Relaxed structures: amorphous SiO2/HfO2 with an oxide layer of 50% P and 50% Sc

Each slab has the added oxide between SiO2 below and HfO2 above. Learned potentials melted, quenched and relaxed it. DFT then relaxed only its middle, for up to 12 steps.

A slab (Hf24O112P4Sc4Si24), relaxed in r2SCAN:
168
Lattice="10.5 0 0 0 10.5 0 0 0 30" pbc="T T F"
O 8.124 0.929 5.467
O 7.974 6.078 5.611
O 0.269 1.223 5.739
O 9.106 3.44 5.667
O 7.489 8.835 5.684
O 5.513 0.102 5.78
Si 9.298 1.867 6.105
Si 7.098 10.354 6.129
O 2.879 0.58 6.279
O 4.642 2.486 6.372
Si 8.251 4.642 6.389
O 5.643 7.14 6.404
Si 7.268 7.373 6.364
O 1.047 9.253 6.544
O 6.774 4.021 6.589
O 4.247 4.987 6.626
Si 1.318 0.357 6.659
Si 4.408 0.924 6.663
O 2.831 7.26 6.723
Si 4.265 6.544 7.046
Si 5.257 3.793 7.058
Si 1.547 7.996 7.45
O 7.22 0.104 7.741
O 9.171 1.807 7.725
O 0.276 7.023 7.732
O 9.016 5.047 7.779
O 8.074 7.434 7.798
O 1.049 0.831 8.196
O 4.71 0.629 8.254
Si 9.333 6.546 8.353
O 5.75 8.758 8.557
O 5.366 3.629 8.671
O 4.401 6.579 8.668
Si 6.03 10.327 8.794
Si 10.263 1.562 8.878
O 2.059 8.61 8.857
O 2.837 3.448 9.231
O 0.215 3.039 9.415
Si 5.138 7.674 9.559
Si 4.313 3.367 9.9
O 9.293 6.444 9.951
O 9.77 0.688 10.131
Si 1.529 3.529 10.2
O 6.419 0.119 10.332
Si 2.587 8.875 10.337
O 6.311 7.058 10.458
O 4.135 8.448 10.541
O 1.446 5.074 10.678
O 2.498 10.446 10.655
O 4.286 1.975 10.778
O 4.515 4.549 11.048
O 9.691 8.729 10.96
O 1.801 7.784 11.215
O 1.822 2.47 11.401
Si 9.372 7.207 11.376
Si 2.953 1.279 11.506
Si 9.769 10.269 11.474
Si 1.476 6.291 11.74
Si 6.781 10.355 11.884
Si 6.519 7.357 12.032
O 8.332 0.018 12.187
O 10.466 6.466 12.297
O 8.065 7.087 12.32
O 6.198 8.92 12.391
Si 5.091 4.736 12.537
O 6.313 3.583 12.628
O 0.407 10.495 12.552
O 6.176 1.079 12.812
O 5.621 6.249 12.812
O 3.135 0.825 13.026
O 2.451 5.996 12.964
P 6.524 2.361 13.58
O 4.215 4.344 13.839
Sc 1.673 10.447 14.029
O 7.891 2.466 14.19
O 5.471 2.352 14.707
O 2.037 8.646 14.675
Hf 2.391 6.758 14.778
Si 4.815 3.789 15.256
O 9.903 0.492 15.378
O 10.256 3.035 15.581
O 8.781 5.681 15.728
O 1.676 1.321 15.816
Sc 8.286 3.704 15.827
O 1.209 5.667 15.839
O 6.064 4.628 15.895
O 3.75 5.866 15.975
P 0.182 1.651 16.074
O 6.827 9.769 16.195
O 3.719 3.275 16.324
O 4.45 0.068 16.427
O 4.922 8.1 16.538
Sc 8.401 0.365 16.826
P 5.453 9.499 16.823
O 7.482 2.191 17.104
P 8.618 6.29 17.11
Hf 2.314 4.732 17.178
Hf 5.231 6.152 17.296
O 7.158 6.901 17.256
Hf 3.256 1.399 17.483
O 10.198 1.564 17.53
O 9.403 7.463 17.626
O 8.581 4.995 18.036
O 2.06 2.874 18.112
O 5.729 9.544 18.38
O 2.292 0.035 18.457
O 5.654 4.402 18.52
O 0.882 5.036 18.581
O 3.461 5.78 18.579
O 8.488 10.047 18.638
O 4.843 1.591 18.862
Hf 6.728 2.713 18.893
Hf 7.534 8.188 19.05
Sc 0.315 2.887 19.11
O 5.697 7.014 19.306
O 8.753 2.843 19.499
O 1.718 7.71 19.932
O 8.443 6.865 20.095
Hf 1.629 9.741 20.123
Hf 5.326 0.034 20.2
O 0.357 1.249 20.177
Hf 8.73 4.968 20.215
Hf 5.117 5.37 20.223
Hf 1.797 5.793 20.166
Hf 8.982 0.573 20.353
O 6.927 1.32 20.351
O 6.854 4.27 20.707
O 6.901 9.271 20.706
O 0.078 4.407 20.776
O 3.378 4.556 20.791
O 10.2 9.435 20.789
O 3.56 9.679 20.778
O 1.697 0.214 22.405
O 5.197 0.221 22.401
O 8.697 0.221 22.403
O 1.701 5.464 22.409
O 5.198 5.472 22.406
O 8.697 5.473 22.409
O 1.699 2.938 22.599
O 5.198 2.946 22.602
O 8.701 2.947 22.597
O 1.698 8.188 22.59
O 5.199 8.194 22.604
O 8.697 8.195 22.602
Hf 3.448 4.059 22.891
Hf 6.949 4.063 22.887
Hf 10.451 4.061 22.89
Hf 3.447 9.308 22.883
Hf 6.947 9.311 22.889
Hf 10.449 9.31 22.884
Hf 1.697 1.47 23.99
Hf 5.197 1.473 23.987
Hf 8.698 1.477 23.986
Hf 1.698 6.725 23.988
Hf 5.197 6.723 23.992
Hf 8.697 6.726 23.993
O 3.446 0.178 24.355
O 6.945 0.183 24.358
O 10.447 0.18 24.357
O 3.446 2.62 24.419
O 6.95 2.623 24.411
O 10.448 2.622 24.416
O 3.45 5.431 24.363
O 6.946 5.432 24.361
O 10.448 5.432 24.361
O 3.443 7.873 24.414
O 6.948 7.874 24.421
O 10.451 7.875 24.413

A slab (Hf24O112P4Sc4Si24), relaxed in r2SCAN:
168
Lattice="10.5 0 0 0 10.5 0 0 0 30" pbc="T T F"
O 7.371 4.934 5.491
O 4.651 5.591 5.463
O 1.428 1.684 5.738
O 9.384 2.866 5.733
O 2.756 3.813 5.699
O 6.246 7.569 5.678
O 9.777 0.232 6.003
Si 6.162 5.963 5.98
O 4.251 1.66 6.165
Si 10.389 1.69 6.307
O 6.855 2.518 6.343
Si 8.045 3.649 6.319
Si 3.29 5.213 6.282
O 2.093 6.323 6.294
O 6.211 10.37 6.304
Si 2.782 2.344 6.387
O 8.3 8.687 6.451
O 0.492 8.458 6.641
Si 6.706 8.83 6.624
Si 5.757 1.38 6.778
Si 9.676 9.382 6.886
Si 1.117 7.121 7.333
O 6.214 5.723 7.586
O 8.59 4.231 7.759
O 3.717 4.89 7.812
O 10.267 6.33 7.819
O 10.495 1.789 7.938
O 2.528 2.356 8.006
O 6.161 8.542 8.121
O 5.701 1.542 8.391
O 9.468 9.701 8.457
O 0.676 4.146 8.623
Si 9.78 4.975 8.585
Si 5.046 5.304 8.617
O 2.06 7.514 8.604
Si 1.121 2.605 8.78
O 5.665 3.96 9.329
O 1.604 9.992 9.511
Si 6.271 7.902 9.564
O 5.228 6.62 9.664
O 7.895 7.666 9.727
Si 5.561 2.391 9.781
Si 9.045 8.849 9.785
Si 1.488 8.4 9.87
O 9.319 4.965 10.147
O 10.417 8.089 10.209
O 1.254 2.042 10.281
O 5.933 9.209 10.504
O 6.619 1.463 10.658
O 8.404 10.001 10.736
Si 1.493 0.528 10.782
O 4.33 2.543 10.861
Si 6.888 10.422 11.091
O 2.355 8.155 11.223
O 2.872 0.268 11.618
Si 9.853 5.133 11.687
O 0.867 5.641 11.685
O 0.339 0.001 11.768
Si 4.385 3.336 12.293
O 5.277 4.692 12.274
O 8.765 6.175 12.31
Si 2.877 9.285 12.301
O 4.382 8.868 12.585
O 9.831 3.805 12.704
O 6.642 10.268 12.71
O 2.96 3.731 12.916
O 6.622 7.58 13.021
Sc 2.192 5.545 13.086
O 5.27 2.317 13.319
O 9.042 8.642 13.282
Si 5.803 9.01 13.264
Si 8.262 7.254 13.379
O 7.795 2.477 13.483
O 1.962 9.277 13.636
Hf 0.012 9.961 13.631
Sc 5.616 5.756 13.835
Si 9.376 2.807 13.908
O 3.751 6.596 13.921
O 10.109 1.379 14.043
P 6.459 2.622 14.266
O 0.785 6.404 14.432
O 6.404 4.066 14.757
O 8.01 6.462 14.776
O 5.451 9.082 14.848
O 6.479 1.613 15.388
O 9.436 3.537 15.417
O 0.063 8.716 15.382
P 0.587 7.322 15.612
Sc 3.85 7.72 15.607
O 3.924 1.08 16.012
O 4.998 6.019 16.003
Sc 8.544 5.207 16.213
Hf 5.52 0.021 16.353
O 1.929 7.459 16.439
O 10.181 6.619 16.699
O 7.55 10.021 16.673
O 1.69 2.912 16.838
O 9.731 0.891 16.876
O 4.412 8.952 17.136
O 4.654 3.753 17.171
P 5.364 5.107 17.206
O 6.88 4.973 17.294
Hf 10.395 2.726 17.449
Hf 3.365 2.147 17.507
P 8.565 0.178 17.574
O 9.287 4.318 18.128
O 2.436 0.445 18.39
O 5.22 0.745 18.422
O 7.906 1.267 18.447
O 4.895 5.861 18.445
Hf 0.952 7.074 18.445
O 9.157 9.59 18.479
O 1.753 5.34 18.613
Hf 3.865 9.384 19.052
O 2.316 8.206 19.179
O 0.443 2.466 19.381
O 3.039 2.694 19.663
O 9.966 7.403 19.718
Hf 6.506 1.281 19.94
O 5.258 8.239 19.903
Hf 8.771 4.357 20.076
Hf 1.834 1.047 20.161
Hf 2.035 4.325 20.208
O 7.444 2.927 20.336
Hf 5.389 6.381 20.305
Hf 9.224 9.079 20.395
O 7.264 5.598 20.589
O 3.568 0.05 20.737
O 7.423 10.221 20.702
O 0.242 10.275 20.734
O 0.135 4.79 20.803
O 3.713 5.301 20.795
O 1.984 1.367 22.41
O 5.478 1.365 22.404
O 8.987 1.368 22.402
O 1.984 6.615 22.406
O 5.481 6.616 22.406
O 8.985 6.619 22.404
O 1.982 4.093 22.6
O 5.479 4.094 22.595
O 8.981 4.096 22.597
O 1.984 9.342 22.598
O 5.48 9.344 22.602
O 8.984 9.348 22.598
Hf 0.231 5.213 22.89
Hf 3.731 5.214 22.891
Hf 7.231 5.213 22.889
Hf 0.235 10.464 22.891
Hf 3.732 10.462 22.895
Hf 7.232 10.461 22.889
Hf 1.981 2.629 23.992
Hf 5.48 2.628 23.985
Hf 8.982 2.627 23.985
Hf 1.982 7.878 23.989
Hf 5.482 7.877 23.99
Hf 8.983 7.88 23.986
O 0.232 1.338 24.361
O 3.733 1.339 24.364
O 7.233 1.338 24.355
O 0.229 3.779 24.415
O 3.732 3.78 24.417
O 7.229 3.777 24.411
O 0.232 6.59 24.358
O 3.731 6.588 24.361
O 7.233 6.588 24.358
O 0.232 9.031 24.416
O 3.73 9.029 24.422
O 7.232 9.029 24.415

A slab (Hf24O112P4Sc4Si24), relaxed in r2SCAN:
168
Lattice="10.5 0 0 0 10.5 0 0 0 30" pbc="T T F"
O 0.847 8.879 5.335
O 0.932 1.259 5.55
O 0.265 6.257 5.662
O 2.784 7.264 5.677
Si 1.23 7.497 6.105
Si 0.783 10.255 6.186
O 1.045 3.868 6.255
O 8.918 4.305 6.324
O 5.348 8.243 6.287
O 4.71 5.647 6.415
Si 4.135 7.156 6.534
Si 10.377 4.962 6.569
Si 1.398 2.364 6.679
O 9.794 10.191 6.782
O 8.168 1.87 6.905
O 2.973 2.084 6.981
O 4.761 0.127 7.071
O 6.418 3.913 7.102
O 2.071 10.156 7.204
Si 7.937 3.423 7.279
O 7.31 9.97 7.287
Si 5.804 9.42 7.355
Si 8.584 0.428 7.529
Si 3.33 0.616 7.611
Si 5.347 4.935 7.73
O 1.03 7.616 7.734
O 0.608 2.029 8.06
O 10.328 5.417 8.131
O 3.703 7.353 8.093
O 4.253 4.157 8.64
O 5.888 6.121 8.753
O 8.192 3.64 8.852
Si 0.256 6.779 8.899
O 5.713 8.797 8.859
O 9.165 0.664 9.051
Si 4.938 7.411 9.149
O 3.46 0.611 9.218
Si 10.471 1.569 9.465
O 9.42 7.433 9.522
O 1.215 6.35 10.119
Si 4.068 3.93 10.259
O 1.113 0.842 10.374
O 10.055 2.873 10.359
Si 8.676 3.74 10.363
Si 2.713 1.161 10.524
O 3.005 2.75 10.539
O 4.371 7.502 10.64
O 5.539 3.652 10.92
O 8.602 5.28 10.864
Si 8.869 6.923 10.985
O 3.522 5.158 11.115
O 7.647 7.886 11.344
O 7.849 2.769 11.45
O 5.903 9.84 11.637
Si 1.006 6.325 11.734
O 3.415 0.44 11.786
Si 3.82 6.576 11.857
O 10.113 7.095 12.03
O 8.502 10.4 12.046
Si 6.36 3.018 12.146
O 0.745 4.758 12.189
Si 7.348 9.263 12.21
O 2.314 6.997 12.376
Si 4.88 0.264 12.455
O 5.619 1.692 12.631
Sc 9.235 1.448 12.894
O 0.568 2.355 12.9
O 4.839 6.591 13.056
P 0.441 3.794 13.379
O 6.765 3.751 13.521
O 9.338 3.842 13.614
O 7.079 8.879 13.732
O 7.761 6.14 13.794
O 4.625 10.182 13.945
Si 7.975 4.639 14.194
Sc 6.175 7.253 14.296
O 1.231 4.182 14.559
O 9.292 0.732 14.734
O 10.22 6.463 15.185
P 4.358 9.848 15.429
O 9.298 8.879 15.481
O 2.862 9.892 15.627
O 4.869 8.411 15.698
O 7.974 4.459 15.817
O 2.932 6 15.979
P 9.365 10.428 16.014
P 9.649 7.481 16.118
O 5.985 6.169 16.167
O 5.136 0.325 16.322
Sc 1.15 5.265 16.359
O 0.23 0.053 16.747
Si 7.343 5.578 16.82
O 8.336 6.955 16.773
O 8.353 0.244 17.063
Hf 4.173 6.77 17.104
O 0.571 3.66 17.19
O 0.251 7.769 17.157
Sc 1.921 9.411 17.348
O 3.008 7.912 18.228
O 6.951 4.988 18.262
Hf 5.08 0.661 18.354
O 3.31 10.293 18.451
O 4.152 5.443 18.616
O 1.321 5.771 18.617
O 3.926 2.401 18.692
Hf 9.921 0.391 18.845
O 9.135 2.302 18.758
O 6.405 2.131 18.936
O 9.387 5.646 18.915
O 9.023 8.959 18.903
Hf 0.072 3.883 19.035
Hf 5.295 3.872 19.203
O 0.981 9.425 19.232
Hf 0.014 7.407 19.291
O 0.979 1.598 19.458
O 6.146 9.953 19.454
O 6.714 7.21 19.988
Hf 2.7 5.751 20.185
Hf 2.869 9.011 20.202
Hf 2.658 2.189 20.285
Hf 7.893 2.344 20.313
Hf 7.872 5.664 20.274
Hf 7.603 8.922 20.292
O 1.576 3.97 20.379
O 8.828 0.444 20.637
O 6.659 4.027 20.649
O 1.475 7.38 20.62
O 3.669 0.409 20.815
O 4.002 3.94 20.773
O 9.197 3.869 20.788
O 9.16 7.332 20.846
O 3.958 7.414 20.77
O 2.707 2.159 22.42
O 7.954 2.157 22.416
O 2.702 5.651 22.422
O 7.951 5.651 22.424
O 7.954 9.148 22.422
O 2.705 9.15 22.423
O 5.231 2.152 22.612
O 10.48 2.154 22.617
O 5.229 5.651 22.619
O 10.477 5.653 22.625
O 5.23 9.151 22.617
O 10.48 9.15 22.62
Hf 4.118 0.402 22.906
Hf 9.368 0.402 22.904
Hf 4.114 3.901 22.905
Hf 9.365 3.902 22.909
Hf 4.115 7.4 22.906
Hf 9.365 7.402 22.912
Hf 1.452 2.153 24.004
Hf 6.702 2.153 24.001
Hf 1.451 5.651 24.009
Hf 6.7 5.651 24.007
Hf 1.451 9.15 24.007
Hf 6.7 9.15 24.005
O 0.305 0.403 24.43
O 2.745 0.404 24.376
O 5.555 0.404 24.43
O 7.994 0.404 24.371
O 0.302 3.9 24.436
O 2.743 3.901 24.378
O 5.552 3.901 24.43
O 7.993 3.901 24.381
O 0.302 7.404 24.44
O 2.742 7.401 24.377
O 5.552 7.402 24.433
O 7.992 7.402 24.382
